Relaxed structures: R-3m RbNdO2(10-14) on P4mm BaTiO3(110)

3 cells of RbNdO2(10-14) on 4 of BaTiO3(110), with [20-2-1] along [001]; the film is strained by +4.2% and +3.2% in the plane and −2.5% along its normal. The learned potential PET-MAD placed the film on the substrate, for up to three pairs of terminations. DFT then relaxed up to 6 Å on each side of the interface, with the rest of the substrate held and the rest of the film rigid, and the same atoms of each slab alone.

The interface (28 Ba, 21 Nd, 126 O, 21 Rb and 28 Ti atoms), relaxed in r2SCAN+rVV10:
224
Lattice="8.0758 0 0 0 11.2463 0 0 0 51.2" pbc="T T F"
O 1.973 1.396 6.761
O 6.011 1.396 6.761
O 1.973 7.019 6.761
O 6.011 7.019 6.761
Ba 4.036 5.618 7.782
Ba 8.074 5.618 7.782
Ba 4.036 11.241 7.782
Ba 8.074 11.241 7.782
O 3.964 2.929 7.943
O 8.002 2.929 7.943
O 3.964 8.552 7.943
O 8.002 8.552 7.943
Ti 2.059 2.592 8.025
Ti 6.097 2.592 8.025
Ti 2.059 8.215 8.025
Ti 6.097 8.215 8.025
O 1.956 4.353 9.267
O 5.994 4.353 9.267
O 1.956 9.976 9.267
O 5.994 9.976 9.267
O 1.985 1.456 9.431
O 6.023 1.456 9.431
O 1.985 7.079 9.431
O 6.023 7.079 9.431
Ti 2.103 5.542 10.737
Ti 6.141 5.542 10.737
O 3.947 5.612 10.735
O 7.985 5.612 10.735
Ti 2.103 11.165 10.737
O 3.947 11.236 10.735
Ti 6.141 11.165 10.737
O 7.985 11.236 10.735
Ba 0.016 2.79 10.781
Ba 4.054 2.79 10.781
Ba 0.016 8.413 10.781
Ba 4.054 8.413 10.781
O 1.974 1.406 12.163
O 6.012 1.406 12.163
O 1.974 4.217 12.163
O 6.012 4.217 12.163
O 1.974 7.029 12.163
O 6.012 7.029 12.163
O 1.974 9.841 12.163
O 6.012 9.841 12.163
Ba 0.013 0 13.569
Ba 4.051 0 13.569
Ti 2.087 2.812 13.569
O 3.953 2.812 13.569
Ti 6.125 2.812 13.569
O 7.991 2.812 13.569
Ba 0.013 5.623 13.569
Ba 4.051 5.623 13.569
Ti 2.087 8.435 13.569
O 3.953 8.435 13.569
Ti 6.125 8.435 13.569
O 7.991 8.435 13.569
O 1.974 1.406 14.975
O 6.012 1.406 14.975
O 1.974 4.217 14.975
O 6.012 4.217 14.975
O 1.974 7.029 14.975
O 6.012 7.029 14.975
O 1.974 9.841 14.975
O 6.012 9.841 14.975
Ti 2.087 0 16.38
O 3.953 0 16.38
Ti 6.125 0 16.38
O 7.991 0 16.38
Ba 0.013 2.812 16.38
Ba 4.051 2.812 16.38
Ti 2.087 5.623 16.38
O 3.953 5.623 16.38
Ti 6.125 5.623 16.38
O 7.991 5.623 16.38
Ba 0.013 8.435 16.38
Ba 4.051 8.435 16.38
O 1.974 1.406 17.786
O 6.012 1.406 17.786
O 1.974 4.217 17.786
O 6.012 4.217 17.786
O 1.974 7.029 17.786
O 6.012 7.029 17.786
O 1.974 9.841 17.786
O 6.012 9.841 17.786
Ba 0.013 0 19.192
Ba 4.051 0 19.192
Ti 2.087 2.812 19.192
O 3.953 2.812 19.192
Ti 6.125 2.812 19.192
O 7.991 2.812 19.192
Ba 0.013 5.623 19.192
Ba 4.051 5.623 19.192
Ti 2.087 8.435 19.192
O 3.953 8.435 19.192
Ti 6.125 8.435 19.192
O 7.991 8.435 19.192
O 1.967 7.064 20.55
O 1.964 1.446 20.585
O 6.017 1.433 20.59
O 1.974 4.229 20.64
O 6.008 4.225 20.628
O 6.007 7.085 20.564
O 1.983 9.87 20.636
O 6.016 9.869 20.65
Ba 0.015 8.437 21.91
O 3.967 0.044 21.972
Ba 0.009 2.831 22.001
Ba 4.063 2.832 21.996
Ti 2.126 5.558 22.04
O 7.963 5.62 22.032
O 3.945 5.653 21.978
Ba 4.052 8.431 21.972
Ti 2.15 11.202 22.025
Ti 6.118 11.222 22.011
O 7.962 0.013 22.062
Ti 6.111 5.543 22.052
O 1.928 7.119 23.233
O 1.992 1.506 23.348
O 6.039 1.516 23.324
O 6.065 7.126 23.335
O 1.969 4.382 23.55
O 5.945 4.391 23.498
O 2.02 10.021 23.504
O 5.928 10.06 23.578
Ti 2.047 8.255 24.611
Ti 6.156 8.384 24.608
Ti 2.158 2.684 24.701
O 3.92 8.464 24.734
O 8.046 8.649 24.664
Ti 6.053 2.597 24.756
O 7.891 3.018 24.841
Ba 0.027 0.078 24.877
O 4.017 2.951 24.869
Ba 8.011 5.681 24.924
Ba 3.995 11.111 25.437
Ba 4.096 5.819 25.553
O 1.873 7.062 25.927
O 6.048 1.322 26.032
O 1.903 1.591 26.059
O 6.129 7.381 26.08
O 4.481 9.988 27.852
O 4.38 5.966 28.13
Rb 1.715 3.974 28.31
Rb 1.697 7.933 28.415
Nd 5.893 7.958 28.388
Rb 1.821 0.473 28.528
Nd 5.91 0.56 28.513
O 4.388 2.308 28.642
Nd 5.834 4.131 28.694
O 7.448 6.016 28.706
O 7.478 9.803 28.682
O 7.476 2.378 28.793
O 6.039 7.942 30.776
O 6.087 0.406 30.86
O 6.044 4.21 30.919
Rb 3.551 6.039 30.995
Nd 7.668 6.078 31.046
Rb 3.611 9.811 31.013
Nd 7.633 9.796 31.043
Nd 7.683 2.29 31.107
Rb 3.611 2.281 31.173
O 1.151 0.424 31.287
O 1.148 4.177 31.273
O 1.153 7.922 31.275
O 7.806 2.247 33.462
O 7.806 5.996 33.462
O 7.806 9.745 33.462
Nd 1.347 0.45 33.668
Rb 5.389 0.457 33.671
Nd 1.347 4.199 33.668
Rb 5.389 4.206 33.671
Nd 1.347 7.948 33.668
Rb 5.389 7.954 33.671
O 2.971 2.405 33.876
O 2.971 6.154 33.876
O 2.971 9.903 33.876
O 1.504 0.373 36.043
O 1.504 4.122 36.043
O 1.504 7.87 36.043
Nd 3.121 2.325 36.249
Nd 3.121 6.073 36.249
Nd 3.121 9.822 36.249
Rb 7.163 2.331 36.252
Rb 7.163 6.08 36.252
Rb 7.163 9.829 36.252
O 4.745 0.531 36.457
O 4.745 4.28 36.457
O 4.745 8.029 36.457
O 3.279 2.247 38.624
O 3.279 5.996 38.624
O 3.279 9.745 38.624
Rb 0.862 0.457 38.833
Nd 4.895 0.45 38.83
Rb 0.862 4.206 38.833
Nd 4.895 4.199 38.83
Nd 4.895 7.948 38.83
Rb 0.862 7.954 38.833
O 6.519 2.405 39.037
O 6.519 6.154 39.037
O 6.519 9.903 39.037
O 5.121 0.479 41.283
O 5.121 4.228 41.283
O 5.121 7.976 41.283
Rb 2.745 2.353 41.449
Rb 2.745 6.102 41.449
Rb 2.745 9.851 41.449
Nd 6.706 2.354 41.507
Nd 6.706 6.102 41.507
Nd 6.706 9.851 41.507
O 0.272 0.484 41.697
O 0.272 4.233 41.697
O 0.272 7.982 41.697
O 6.984 2.354 43.856
O 6.984 6.103 43.856
O 6.984 9.852 43.856
Nd 0.591 0.485 44.01
Nd 0.591 4.233 44.01
Nd 0.591 7.982 44.01
O 2.044 2.352 44.114
O 2.044 6.101 44.114
O 2.044 9.849 44.114
Rb 4.57 0.476 44.286
Rb 4.57 4.225 44.286
Rb 4.57 7.974 44.286

The strained slab of R-3m RbNdO2(10-14) alone (21 Nd, 42 O and 21 Rb atoms), relaxed in r2SCAN+rVV10:
84
Lattice="8.0758 0 0 0 11.2463 0 0 0 30.24" pbc="T T F"
Rb 1.85 0.31 7.178
Rb 1.85 4.059 7.178
Rb 1.85 7.808 7.178
O 4.456 2.181 7.347
O 4.456 5.93 7.347
O 4.456 9.679 7.347
Nd 5.884 0.308 7.498
Nd 5.884 4.057 7.498
Nd 5.884 7.806 7.498
O 7.542 2.179 7.586
O 7.542 5.928 7.586
O 7.542 9.677 7.586
O 6.168 0.307 9.742
O 6.168 4.056 9.742
O 6.168 7.805 9.742
Nd 7.788 2.183 9.921
Nd 7.788 5.932 9.921
Nd 7.788 9.681 9.921
Rb 3.662 2.189 9.963
Rb 3.662 5.938 9.963
Rb 3.662 9.687 9.963
O 1.26 0.307 10.13
O 1.26 4.056 10.13
O 1.26 7.804 10.13
O 7.925 2.135 12.332
O 7.925 5.883 12.332
O 7.925 9.632 12.332
Nd 1.465 0.337 12.539
Rb 5.508 0.344 12.542
Nd 1.465 4.086 12.539
Rb 5.508 4.093 12.542
Nd 1.465 7.835 12.539
Rb 5.508 7.842 12.542
O 3.09 2.293 12.746
O 3.09 6.042 12.746
O 3.09 9.79 12.746
O 1.623 0.26 14.913
O 1.623 4.009 14.913
O 1.623 7.758 14.913
Nd 3.24 2.212 15.119
Rb 7.282 2.218 15.123
Nd 3.24 5.961 15.119
Rb 7.282 5.967 15.123
Nd 3.24 9.709 15.119
Rb 7.282 9.716 15.123
O 4.864 0.418 15.327
O 4.864 4.167 15.327
O 4.864 7.916 15.327
O 3.398 2.135 17.494
O 3.398 5.883 17.494
O 3.398 9.632 17.494
Rb 0.981 0.344 17.703
Nd 5.014 0.337 17.7
Rb 0.981 4.093 17.703
Nd 5.014 4.086 17.7
Rb 0.981 7.842 17.703
Nd 5.014 7.835 17.7
O 6.638 2.293 17.908
O 6.638 6.042 17.908
O 6.638 9.79 17.908
O 5.24 0.366 20.154
O 5.24 4.115 20.154
O 5.24 7.863 20.154
Rb 2.864 2.24 20.319
Rb 2.864 5.989 20.319
Rb 2.864 9.738 20.319
Nd 6.824 2.241 20.378
Nd 6.824 5.99 20.378
Nd 6.824 9.738 20.378
O 0.391 0.371 20.567
O 0.391 4.12 20.567
O 0.391 7.869 20.567
O 7.103 2.241 22.726
O 7.103 5.99 22.726
O 7.103 9.739 22.726
Nd 0.71 0.372 22.88
Nd 0.71 4.12 22.88
Nd 0.71 7.869 22.88
O 2.163 2.239 22.985
O 2.163 5.988 22.985
O 2.163 9.736 22.985
Rb 4.689 0.363 23.156
Rb 4.689 4.112 23.156
Rb 4.689 7.861 23.156
